Relaxed point defects in YSrPd2 (P4/mmm)

Each is one defect in a periodic cell, named by the atoms that it adds and removes. Nearby atoms may have rearranged, and its site needn't be the most stable one. Unless it was free, the lattice is the bulk crystal's, which may come from another functional.

One interstitial H atom (HPd8Sr4Y4), relaxed in r2SCAN with the lattice free:
17
Lattice="-3.5662 -3.587 0 -3.5662 0 14.7202 0 -0.0001 -29.4404" pbc="T T T"
Sr -3.564 -3.578 -23.93
H -3.564 -1.804 -21.986
Sr -3.564 -3.578 -20.042
Pd -5.347 -1.804 -14.626
Y -3.564 -0.007 -12.897
Pd -5.339 -1.804 -11.419
Pd -5.253 -1.804 -7.266
Pd -1.874 -1.804 -7.266
Pd -5.339 -1.804 -3.113
Y -3.564 -0.007 -1.635
Pd -5.347 -1.804 0.094
Y -3.564 -0.013 1.823
Pd -5.355 -1.804 3.301
Sr -3.564 -0.03 5.511
Sr -3.564 -0.03 9.398
Pd -5.355 -1.804 11.608
Y -3.564 -0.013 13.085
